Relaxed structures from a DFT study of these cases:
- (cyclopentadienyl)tris(dimethylamido)hafnium adsorbed on a full inhibitor layer of bis(dimethylamino)dimethylsilane (bound by SiMe2(NMe2)2 + H* → SiC4H12N* + C2H7N; 1.7 per nm²) on amorphous HfO2 with 6.7 OH per nm²
- the reaction O-H* + HfCp(NMe2)3 → O-Hf(C5H5)(NMe2)2* + HNMe2 (HfCp(NMe2)3 = (cyclopentadienyl)tris(dimethylamido)hafnium) at a full inhibitor layer of bis(dimethylamino)dimethylsilane (bound by SiMe2(NMe2)2 + H* → SiC4H12N* + C2H7N; 1.7 per nm²) on amorphous HfO2 with 6.7 OH per nm²
- the reaction O-[C4H12NSi]* + HfCp(NMe2)3 → O-Hf(C5H5)(NMe2)2* + [C4H12NSi]NMe2 (HfCp(NMe2)3 = (cyclopentadienyl)tris(dimethylamido)hafnium) at a full inhibitor layer of bis(dimethylamino)dimethylsilane (bound by SiMe2(NMe2)2 + H* → SiC4H12N* + C2H7N; 1.7 per nm²) on amorphous HfO2 with 6.7 OH per nm²
- (cyclopentadienyl)tris(dimethylamido)hafnium adsorbed on a full inhibitor layer of bis(dimethylamino)dimethylsilane (bound by SiMe2(NMe2)2 + H* → SiC4H12N* + C2H7N; 1.7 per nm²), less one molecule per cell, on amorphous HfO2 with 6.7 OH per nm²
- the reaction O-H* + HfCp(NMe2)3 → O-Hf(C5H5)(NMe2)2* + HNMe2 (HfCp(NMe2)3 = (cyclopentadienyl)tris(dimethylamido)hafnium) at a full inhibitor layer of bis(dimethylamino)dimethylsilane (bound by SiMe2(NMe2)2 + H* → SiC4H12N* + C2H7N; 1.7 per nm²), less one molecule per cell, on amorphous HfO2 with 6.7 OH per nm²
- the reaction O-[C4H12NSi]* + HfCp(NMe2)3 → O-Hf(C5H5)(NMe2)2* + [C4H12NSi]NMe2 (HfCp(NMe2)3 = (cyclopentadienyl)tris(dimethylamido)hafnium) at a full inhibitor layer of bis(dimethylamino)dimethylsilane (bound by SiMe2(NMe2)2 + H* → SiC4H12N* + C2H7N; 1.7 per nm²), less one molecule per cell, on amorphous HfO2 with 6.7 OH per nm²

They can include metastable forms and reference structures, such as a clean host or a free molecule. Learned potentials proposed many of the starting structures, and made any amorphous part.

A slab (C15H48Hf29N4O63Si), relaxed in r2SCAN+rVV10 with the first 49 atoms held:
160
Lattice="11.0452 0 0 -0.3012 10.8186 0 0 0 32.5" pbc="T T F"
H 3.936 6.808 6
O 4.147 7.473 6.655
H 0.503 1.544 7.021
H 2.618 3.776 7.005
O 1.034 0.885 7.479
O 1.971 3.436 7.627
H 6.892 8.544 7.691
O 1.544 9.102 7.869
O 9.528 8.735 8.066
Hf 3.057 7.979 8.209
H 4.377 10.627 8.22
O 2.018 6.307 8.3
O 4.565 9.685 8.312
O 6.901 8.257 8.61
Hf -0.088 9.996 8.559
O 10.165 4.413 8.75
Hf 2.333 1.742 8.914
O 4.261 1.958 8.916
Hf 1.026 4.792 8.981
H 6.879 6.044 8.958
O 9.872 0.572 9.287
O 6.962 5.309 9.578
O 7.571 2.533 9.751
Hf 8.725 8.243 9.782
O 1.72 0.124 9.932
Hf 5.617 9.168 10.042
O 1.548 3.061 10.13
Hf 8.717 4.309 10.109
O 3.958 7.954 10.117
Hf 5.618 2.347 10.356
O 9.403 6.454 10.389
O 10.53 9.066 10.431
O 5.564 0.263 10.567
Hf 8.797 1.012 10.78
O 7.66 9.826 10.836
O 0.983 5.385 10.872
O 5.046 4.194 10.951
O 6.887 7.56 10.973
O 9.74 2.813 11.216
Hf 6.206 5.764 11.69
O 1.466 8.172 11.661
Hf 0.733 10.249 11.7
Hf -0.152 6.857 11.828
Hf 0.517 3.438 11.92
O 7.726 4.499 11.956
O 4.279 2.079 12.061
O 6.846 1.814 12.203
Hf 3.387 7.977 12.179
O 5.192 9.052 12.168
O 9.976 0.185 12.256
O 1.007 1.498 12.36
O 4.175 6.126 12.351
Hf 5.181 0.307 12.625
O 10.273 5.045 12.582
O 2.776 10.186 12.551
Hf 4.035 3.948 12.822
O 9.396 8.11 12.813
Hf 7.361 8.663 12.769
O 2.059 4.048 13.15
O 6.752 6.865 13.478
O 6.723 10.456 13.488
Hf 7.458 3.167 13.594
O 5.79 4.324 13.632
O 0.443 9.916 13.735
O 0.408 6.873 13.902
Hf 10.774 1.07 13.988
O -0.07 3.163 14.189
O 8.85 1.757 14.297
O 3.03 8.116 14.26
O 4.484 0.032 14.503
Hf 10.251 5.158 14.56
Hf 10.147 8.611 14.735
Hf 2.261 10.083 14.745
O 3.81 2.745 14.765
O 8.293 4.721 14.858
O 7.887 8.723 14.916
O 6.513 1.903 14.994
H 5.618 5.062 15.032
Hf 7.882 0.174 15.147
O 1.52 1.239 15.098
Hf 1.858 3.32 15.091
O 3.23 5.227 15.173
Hf 7.502 6.642 15.428
Hf 1.931 6.807 15.385
O 9.591 10.519 15.377
O 9.539 6.843 15.6
O 0.761 5.046 15.799
Hf 4.819 1.446 15.913
O 5.748 5.497 15.935
O 1.003 8.626 15.851
O 3.362 0.027 16.677
O 6.532 0.165 16.758
Hf 4.061 4.946 17.01
H 4.696 8.686 16.974
O 2.382 3.562 17.174
H 6.06 10.167 17.241
O 4.839 2.953 17.367
O 2.717 6.647 17.359
O 7.354 7.092 17.365
H 3.062 10.211 17.443
H 0.396 10.277 17.439
H 2.689 2.774 17.636
H 7.773 2.62 17.702
H 9.936 8.066 17.776
H 1.15 5.295 17.929
H 9.921 6.046 17.903
H 6.64 6.756 17.914
H 7.614 4.357 17.983
C 4.715 8.534 18.064
H 5.486 2.931 18.169
H 10.182 4.316 18.162
H 4.834 7.468 18.238
C 0.232 9.75 18.364
C 7.693 3.388 18.481
C 10.513 8.577 18.533
H 5.626 8.99 18.471
C 10.331 5.312 18.592
N 3.522 9.06 18.734
O 4.96 5.319 18.802
N 0.719 5.53 18.824
Hf 1.834 7.786 18.95
H 4.334 0.287 19.115
H 8.607 3.367 19.079
N 6.524 3.137 19.323
H 0.969 3.503 19.399
H 6.953 1.089 19.453
H 9.787 5.364 19.535
C 0.759 10.108 19.62
C 3.9 10.143 19.64
H 1.677 0.153 19.805
C 1.203 4.509 19.766
H 2.278 4.613 19.897
C 10.562 8.223 19.909
Si 5.735 4.567 20.017
H 7.607 6.175 19.961
C 6.727 1.929 20.118
H 4.85 9.924 20.141
H 10.049 7.39 20.362
H 3.161 10.289 20.426
H 4.601 7.551 20.454
C 0.315 9.173 20.577
H 5.833 1.68 20.686
H 0.722 4.646 20.733
H 7.569 2.037 20.817
C 7.036 5.681 20.753
N 2.553 7.154 20.784
H 3.977 3.046 20.858
C 4.545 3.882 21.278
C 3.891 7.441 21.269
H 7.736 5.108 21.369
H 6.604 6.462 21.38
H 3.826 4.642 21.582
H 0.563 9.172 21.627
H 0.699 6.625 21.652
H 4.252 6.633 21.918
C 1.742 6.778 21.924
H 3.915 8.357 21.882
H 5.055 3.522 22.175
H 2.104 5.847 22.387
H 1.771 7.549 22.712

A slab (C13H41Hf29N3O63Si), relaxed in r2SCAN+rVV10 with the first 49 atoms held:
150
Lattice="11.0452 0 0 -0.3012 10.8186 0 0 0 32.5" pbc="T T F"
H 3.936 6.808 6
O 4.147 7.473 6.655
H 0.503 1.544 7.021
H 2.618 3.776 7.005
O 1.034 0.885 7.479
O 1.971 3.436 7.627
H 6.892 8.544 7.691
O 1.544 9.102 7.869
O 9.528 8.735 8.066
Hf 3.057 7.979 8.209
H 4.377 10.627 8.22
O 2.018 6.307 8.3
O 4.565 9.685 8.312
O 6.901 8.257 8.61
Hf -0.088 9.996 8.559
O 10.165 4.413 8.75
Hf 2.333 1.742 8.914
O 4.261 1.958 8.916
Hf 1.026 4.792 8.981
H 6.879 6.044 8.958
O 9.872 0.572 9.287
O 6.962 5.309 9.578
O 7.571 2.533 9.751
Hf 8.725 8.243 9.782
O 1.72 0.124 9.932
Hf 5.617 9.168 10.042
O 1.548 3.061 10.13
Hf 8.717 4.309 10.109
O 3.958 7.954 10.117
Hf 5.618 2.347 10.356
O 9.403 6.454 10.389
O 10.53 9.066 10.431
O 5.564 0.263 10.567
Hf 8.797 1.012 10.78
O 7.66 9.826 10.836
O 0.983 5.385 10.872
O 5.046 4.194 10.951
O 6.887 7.56 10.973
O 9.74 2.813 11.216
Hf 6.206 5.764 11.69
O 1.466 8.172 11.661
Hf 0.733 10.249 11.7
Hf -0.152 6.857 11.828
Hf 0.517 3.438 11.92
O 7.726 4.499 11.956
O 4.279 2.079 12.061
O 6.846 1.814 12.203
Hf 3.387 7.977 12.179
O 5.192 9.052 12.168
O 9.971 0.177 12.263
O 1.003 1.496 12.357
O 4.18 6.124 12.353
O 2.786 10.177 12.542
Hf 5.153 0.298 12.622
O 10.287 5.046 12.589
Hf 7.377 8.707 12.74
Hf 4.038 3.945 12.825
O 9.407 8.106 12.784
O 2.067 4.026 13.168
O 6.735 6.903 13.467
O 6.695 10.474 13.479
Hf 7.478 3.158 13.591
O 5.8 4.311 13.618
O 0.452 9.92 13.737
O 0.388 6.889 13.932
Hf 10.79 1.077 14
O -0.062 3.167 14.208
O 8.862 1.751 14.272
O 3.004 8.113 14.263
O 4.45 0.097 14.505
Hf 10.237 5.165 14.569
Hf 10.143 8.616 14.726
O 3.847 2.773 14.831
O 8.282 4.725 14.798
O 7.94 8.776 14.827
Hf 2.257 10.079 14.768
H 5.722 4.911 15.017
Hf 7.902 0.157 15.133
O 1.543 1.25 15.108
O 6.56 1.916 15.073
Hf 1.871 3.335 15.124
O 3.24 5.255 15.189
Hf 7.417 6.696 15.361
Hf 1.915 6.809 15.424
O 9.618 10.533 15.399
O 9.457 6.85 15.597
O 0.755 5.054 15.811
O 5.831 5.371 15.916
O 0.997 8.649 15.879
Hf 4.862 1.438 15.951
O 3.115 10.782 16.696
O 6.212 10.797 16.68
H 8.301 3.535 17.036
Hf 4.125 4.923 16.997
O 6.736 7.671 16.984
H 6.095 9.874 16.967
O 2.463 3.545 17.207
O 4.978 2.964 17.434
O 2.761 6.606 17.39
H 10.405 7.131 17.396
H 2.959 10.274 17.512
H 8.08 5.182 17.64
H 6.209 7.17 17.62
H 2.7 2.752 17.7
H 5.855 3.154 17.899
C 8.259 4.147 17.942
H -0.132 9.69 18.053
H 9.243 4.12 18.432
C 10.659 7.505 18.374
O 5.158 5.512 18.637
H 7.813 1.691 18.676
C -0.148 8.852 18.735
H 5.04 9.71 18.701
N 7.202 3.693 18.84
Hf 2.005 7.573 19.026
H 4.66 7.998 18.972
C 4.463 9.016 19.325
N 3.035 9.329 19.282
H 3.788 0.569 19.384
H 7.799 6.907 19.402
C 7.566 2.421 19.455
C 10.767 6.714 19.542
H 2.08 0.165 19.604
H 1.982 4.816 19.607
H 10.648 5.642 19.587
Si 6.274 4.946 19.68
C 2.794 10.653 19.823
H 6.735 2.015 20.03
H 8.441 2.509 20.117
C 0.097 8.884 20.131
C 7.347 6.361 20.234
H 4.859 9.083 20.349
C 2.294 5.145 20.608
N 2.777 6.51 20.579
C 0.012 7.568 20.628
H 0.315 9.761 20.72
H 6.734 7.073 20.795
H 4.935 3.237 20.926
H 3.065 4.442 20.939
H 8.153 6.028 20.892
H 2.945 10.684 20.913
C 5.584 4.078 21.179
H 1.424 5.023 21.278
H 0.179 7.264 21.651
H 6.408 3.694 21.787
H 5.014 4.767 21.802
H 3.343 8.078 21.841
C 3.113 7.011 21.888
H 3.988 6.503 22.317
H 2.286 6.879 22.608

A slab (C4H25Hf28NO63Si), relaxed in r2SCAN+rVV10 with the first 49 atoms held:
122
Lattice="11.0452 0 0 -0.3012 10.8186 0 0 0 30" pbc="T T F"
H 3.936 6.808 6
O 4.147 7.473 6.655
H 0.503 1.544 7.021
H 2.618 3.776 7.005
O 1.034 0.885 7.479
O 1.971 3.436 7.627
H 6.892 8.544 7.691
O 1.544 9.102 7.87
O 9.528 8.735 8.066
Hf 3.057 7.979 8.209
H 4.377 10.627 8.22
O 2.018 6.307 8.3
O 4.565 9.685 8.312
O 6.901 8.257 8.61
Hf -0.088 9.996 8.559
O 10.165 4.413 8.75
Hf 2.333 1.742 8.914
O 4.261 1.958 8.916
Hf 1.026 4.792 8.981
H 6.879 6.044 8.958
O 9.872 0.572 9.287
O 6.962 5.309 9.578
O 7.571 2.533 9.751
Hf 8.725 8.243 9.782
O 1.72 0.124 9.932
Hf 5.617 9.168 10.042
O 1.548 3.061 10.13
Hf 8.717 4.309 10.109
O 3.958 7.954 10.117
Hf 5.618 2.347 10.356
O 9.403 6.454 10.389
O 10.53 9.066 10.431
O 5.564 0.263 10.567
Hf 8.797 1.012 10.78
O 7.66 9.826 10.836
O 0.983 5.385 10.872
O 5.046 4.194 10.951
O 6.887 7.56 10.973
O 9.74 2.813 11.216
Hf 6.206 5.764 11.69
O 1.466 8.172 11.661
Hf 0.733 10.249 11.7
Hf -0.152 6.857 11.828
Hf 0.517 3.438 11.92
O 7.726 4.499 11.956
O 4.279 2.079 12.061
O 6.846 1.814 12.203
Hf 3.387 7.977 12.179
O 5.192 9.052 12.168
O 9.971 0.174 12.259
O 1 1.49 12.353
O 4.179 6.12 12.351
O 2.789 10.186 12.549
Hf 5.154 0.297 12.628
O 10.291 5.045 12.598
Hf 7.383 8.702 12.742
Hf 4.041 3.958 12.82
O 9.406 8.104 12.793
O 2.075 3.983 13.151
O 6.744 6.897 13.47
O 6.699 10.47 13.48
Hf 7.501 3.151 13.586
O 5.813 4.302 13.601
O 0.451 9.915 13.735
O 0.385 6.893 13.923
Hf 10.792 1.071 13.995
O -0.065 3.163 14.212
O 3.001 8.114 14.245
O 8.866 1.738 14.263
O 4.465 0.072 14.53
Hf 10.236 5.168 14.582
Hf 10.148 8.611 14.75
O 8.292 4.711 14.82
O 7.939 8.775 14.839
Hf 2.255 10.082 14.76
O 3.886 2.81 14.917
H 5.797 4.88 14.932
Hf 7.907 0.149 15.136
O 1.553 1.244 15.099
O 6.569 1.912 15.06
Hf 1.863 3.34 15.121
O 3.217 5.231 15.111
Hf 7.433 6.704 15.372
Hf 1.909 6.822 15.39
O 9.621 10.532 15.398
O 9.468 6.853 15.625
O 0.768 5.059 15.798
O 5.881 5.32 15.86
O 0.994 8.639 15.876
Hf 4.895 1.421 15.969
O 3.102 10.761 16.696
O 6.224 10.804 16.7
Hf 4.184 4.803 16.863
O 6.698 7.636 16.984
H 6.088 9.896 17.018
O 2.43 3.55 17.188
O 2.983 6.573 17.204
H 2.491 10.784 17.437
O 4.937 2.864 17.5
H 7.602 4.493 17.494
H 6.12 7.145 17.582
H 2.706 2.776 17.686
H 8.095 2.82 17.678
H 3.057 7.072 18.018
H 5.665 3.004 18.208
C 7.906 3.748 18.23
O 5.06 5.519 18.551
H 8.844 4.068 18.701
N 6.834 3.54 19.208
H 7.829 6.64 19.305
H 7.425 1.57 19.622
Si 6.013 5.015 19.764
C 7.195 2.494 20.161
C 7.274 6.316 20.188
H 6.792 7.201 20.609
H 6.366 2.294 20.839
H 8.078 2.76 20.759
H 7.991 5.946 20.925
H 4.283 3.751 21.014
C 4.986 4.555 21.247
H 4.397 5.424 21.552
H 5.587 4.247 22.105

A slab (C15H48Hf29N4O63Si), relaxed in r2SCAN+rVV10 with the first 49 atoms held:
160
Lattice="11.0452 0 0 -0.3012 10.8186 0 0 0 32.5" pbc="T T F"
H 3.936 6.808 6
O 4.147 7.473 6.655
H 0.503 1.544 7.021
H 2.618 3.776 7.005
O 1.034 0.885 7.479
O 1.971 3.436 7.627
H 6.892 8.544 7.691
O 1.544 9.102 7.869
O 9.528 8.735 8.066
Hf 3.057 7.979 8.209
H 4.377 10.627 8.22
O 2.018 6.307 8.3
O 4.565 9.685 8.312
O 6.901 8.257 8.61
Hf -0.088 9.996 8.559
O 10.165 4.413 8.75
Hf 2.333 1.742 8.914
O 4.261 1.958 8.916
Hf 1.026 4.792 8.981
H 6.879 6.044 8.958
O 9.872 0.572 9.287
O 6.962 5.309 9.578
O 7.571 2.533 9.751
Hf 8.725 8.243 9.782
O 1.72 0.124 9.932
Hf 5.617 9.168 10.042
O 1.548 3.061 10.13
Hf 8.717 4.309 10.109
O 3.958 7.954 10.117
Hf 5.618 2.347 10.356
O 9.403 6.454 10.389
O 10.53 9.066 10.431
O 5.564 0.263 10.567
Hf 8.797 1.012 10.78
O 7.66 9.826 10.836
O 0.983 5.385 10.872
O 5.046 4.194 10.951
O 6.887 7.56 10.973
O 9.74 2.813 11.216
Hf 6.206 5.764 11.69
O 1.466 8.172 11.661
Hf 0.733 10.249 11.7
Hf -0.152 6.857 11.828
Hf 0.517 3.438 11.92
O 7.726 4.499 11.956
O 4.279 2.079 12.061
O 6.846 1.814 12.203
Hf 3.387 7.977 12.179
O 5.192 9.052 12.168
O 9.983 0.174 12.25
O 1.006 1.497 12.358
O 4.184 6.124 12.354
Hf 5.159 0.297 12.63
O 10.29 5.044 12.602
O 2.787 10.188 12.553
Hf 7.386 8.699 12.744
Hf 4.045 3.95 12.832
O 9.409 8.107 12.795
O 2.072 4.003 13.15
O 6.756 6.893 13.477
O 6.711 10.47 13.474
Hf 7.499 3.158 13.576
O 5.814 4.311 13.625
O 0.451 9.918 13.733
O 0.381 6.888 13.924
Hf 10.794 1.074 13.993
O 8.866 1.741 14.236
O -0.057 3.167 14.219
O 3.008 8.109 14.24
O 4.48 0.033 14.534
Hf 10.244 5.167 14.589
O 3.872 2.756 14.829
O 8.297 4.711 14.827
Hf 10.157 8.61 14.751
O 7.942 8.775 14.846
Hf 2.252 10.08 14.754
O 6.567 1.907 15.039
H 5.794 4.891 14.98
Hf 7.907 0.157 15.132
O 1.543 1.243 15.107
Hf 1.878 3.342 15.113
O 3.229 5.192 15.137
Hf 7.443 6.715 15.382
Hf 1.931 6.809 15.383
O 9.622 10.536 15.396
O 9.475 6.854 15.635
O 0.775 5.048 15.817
Hf 4.882 1.433 15.932
O 5.886 5.349 15.9
O 0.999 8.64 15.866
H 8.585 2.635 16.576
O 3.372 0.007 16.695
O 6.184 10.767 16.655
Hf 4.204 4.866 16.931
H 6.051 9.844 16.933
O 6.7 7.668 16.996
O 2.525 3.512 17.187
O 2.976 6.639 17.168
H 2.713 0.102 17.388
O 5.081 2.913 17.463
H 7.97 4.717 17.469
H 8.662 1.191 17.631
C 8.767 2.279 17.593
H 6.129 7.165 17.59
H 2.732 2.731 17.708
H 9.817 2.516 17.837
H 5.991 2.928 17.865
H 3.077 7.187 17.993
H 4.162 9.49 18.399
N 7.822 2.91 18.517
C 8.044 4.361 18.501
H 1.798 9.122 18.491
O 4.847 5.569 18.696
H 9.041 4.636 18.88
H 7.279 4.871 19.084
H 6.758 0.18 19.181
H 1.315 4.986 19.194
C 4.25 9.02 19.387
H 1.121 7.843 19.474
C 1.902 8.602 19.454
H 5.256 8.596 19.457
N 3.219 8.002 19.578
H 8.13 10.643 19.576
C 7.546 0.365 19.915
H 3.203 3.234 19.95
H 6.747 7.066 19.854
H 10.339 0.981 20.079
Si 7.798 2.197 20.136
H 4.181 9.812 20.148
H 0.132 2.541 20.186
C 1.808 4.966 20.157
Hf 3.982 6.202 20.308
H 1.704 9.328 20.257
H 5.433 2.61 20.536
C 2.806 4.038 20.552
C 10.496 1.856 20.713
C 6.811 7.037 20.944
H 6.938 10.744 20.867
N 9.234 2.49 21.043
C 6.348 2.942 21.034
H 6.33 4.034 21.046
C 1.614 5.866 21.232
H 7.641 6.36 21.201
H 0.924 6.694 21.252
H 7.091 8.043 21.29
H 10.038 4.418 21.433
H -0.033 1.523 21.623
N 5.564 6.59 21.552
C 9.416 3.642 21.902
C 3.231 4.376 21.86
H 6.317 2.588 22.068
H 8.454 4.088 22.159
C 2.485 5.503 22.279
H 3.997 3.87 22.426
H 9.913 3.351 22.838
C 5.746 6.458 22.98
H 6.545 5.735 23.216
H 2.575 6.013 23.227
H 6.039 7.414 23.438
H 4.834 6.12 23.469

A slab (C9H30Hf29N2O63), relaxed in r2SCAN+rVV10 with the first 49 atoms held:
133
Lattice="11.0452 0 0 -0.3012 10.8186 0 0 0 32.5" pbc="T T F"
H 3.936 6.808 6
O 4.147 7.473 6.655
H 0.503 1.544 7.021
H 2.618 3.776 7.005
O 1.034 0.885 7.479
O 1.971 3.436 7.627
H 6.892 8.544 7.691
O 1.544 9.102 7.869
O 9.528 8.735 8.066
Hf 3.057 7.979 8.209
H 4.377 10.627 8.22
O 2.018 6.307 8.3
O 4.565 9.685 8.312
O 6.901 8.257 8.61
Hf -0.088 9.996 8.559
O 10.165 4.413 8.75
Hf 2.333 1.742 8.914
O 4.261 1.958 8.916
Hf 1.026 4.792 8.981
H 6.879 6.044 8.958
O 9.872 0.572 9.287
O 6.962 5.309 9.578
O 7.571 2.533 9.751
Hf 8.725 8.243 9.782
O 1.72 0.124 9.932
Hf 5.617 9.168 10.042
O 1.548 3.061 10.13
Hf 8.717 4.309 10.109
O 3.958 7.954 10.117
Hf 5.618 2.347 10.356
O 9.403 6.454 10.389
O 10.53 9.066 10.431
O 5.564 0.263 10.567
Hf 8.797 1.012 10.78
O 7.66 9.826 10.836
O 0.983 5.385 10.872
O 5.046 4.194 10.951
O 6.887 7.56 10.973
O 9.74 2.813 11.216
Hf 6.206 5.764 11.69
O 1.466 8.172 11.661
Hf 0.733 10.249 11.7
Hf -0.152 6.857 11.828
Hf 0.517 3.438 11.92
O 7.726 4.499 11.956
O 4.279 2.079 12.061
O 6.846 1.814 12.203
Hf 3.387 7.977 12.179
O 5.192 9.052 12.168
O 9.972 0.175 12.256
O 4.182 6.122 12.35
O 0.998 1.491 12.351
Hf 5.163 0.298 12.626
O 10.291 5.046 12.597
O 2.787 10.188 12.552
Hf 7.383 8.695 12.747
Hf 4.044 3.96 12.822
O 9.405 8.104 12.793
O 2.077 3.979 13.147
O 6.747 6.891 13.475
O 6.706 10.468 13.479
Hf 7.503 3.152 13.584
O 5.814 4.298 13.61
O 0.447 9.916 13.731
O 0.384 6.892 13.923
Hf 10.789 1.072 13.992
O -0.064 3.166 14.208
O 3.002 8.114 14.243
O 8.864 1.737 14.264
O 4.477 0.046 14.533
Hf 10.242 5.168 14.583
Hf 10.148 8.607 14.749
O 8.298 4.711 14.818
O 7.938 8.769 14.845
Hf 2.245 10.078 14.751
O 3.884 2.791 14.9
H 5.801 4.867 14.955
Hf 7.908 0.144 15.138
O 1.545 1.249 15.092
O 6.565 1.905 15.051
Hf 1.866 3.342 15.114
O 3.221 5.225 15.096
Hf 7.443 6.69 15.382
Hf 1.92 6.82 15.395
O 9.62 10.53 15.394
O 9.477 6.85 15.627
O 0.776 5.054 15.801
Hf 4.887 1.412 15.94
O 5.889 5.311 15.88
O 0.996 8.647 15.869
O 3.063 10.812 16.682
O 6.218 10.8 16.698
Hf 4.18 4.851 16.876
O 6.727 7.616 17.007
H 6.09 9.893 17.024
O 2.469 3.546 17.185
O 2.98 6.605 17.189
H 2.736 0.039 17.408
O 4.969 2.868 17.514
H 6.205 7.088 17.627
H 2.713 2.765 17.688
H 3.111 7.107 18.034
H 5.721 2.968 18.105
H 4.046 9.352 18.187
O 4.992 5.5 18.594
H 1.717 8.805 18.767
H 5.359 8.695 19.179
C 4.315 9.018 19.196
H 7.484 5.984 19.639
N 3.435 7.937 19.648
C 2.068 8.42 19.737
H 4.248 9.889 19.867
H 3.372 3.269 19.962
H 1.45 5.133 20.018
H 1.387 7.62 20.027
H 8.034 7.589 20.134
Hf 4.45 6.238 20.286
C 7.539 6.671 20.485
H 1.974 9.236 20.469
C 3.256 4.039 20.71
C 2.246 5.026 20.74
N 6.213 6.952 20.996
H 8.185 6.221 21.254
C 4.128 4.265 21.801
H 6.721 8.821 21.838
C 2.486 5.856 21.866
H 5.008 3.688 22.044
C 6.249 7.867 22.117
H 1.893 6.707 22.165
C 3.64 5.382 22.525
H 5.238 8.099 22.468
H 6.814 7.458 22.968
H 4.091 5.806 23.41
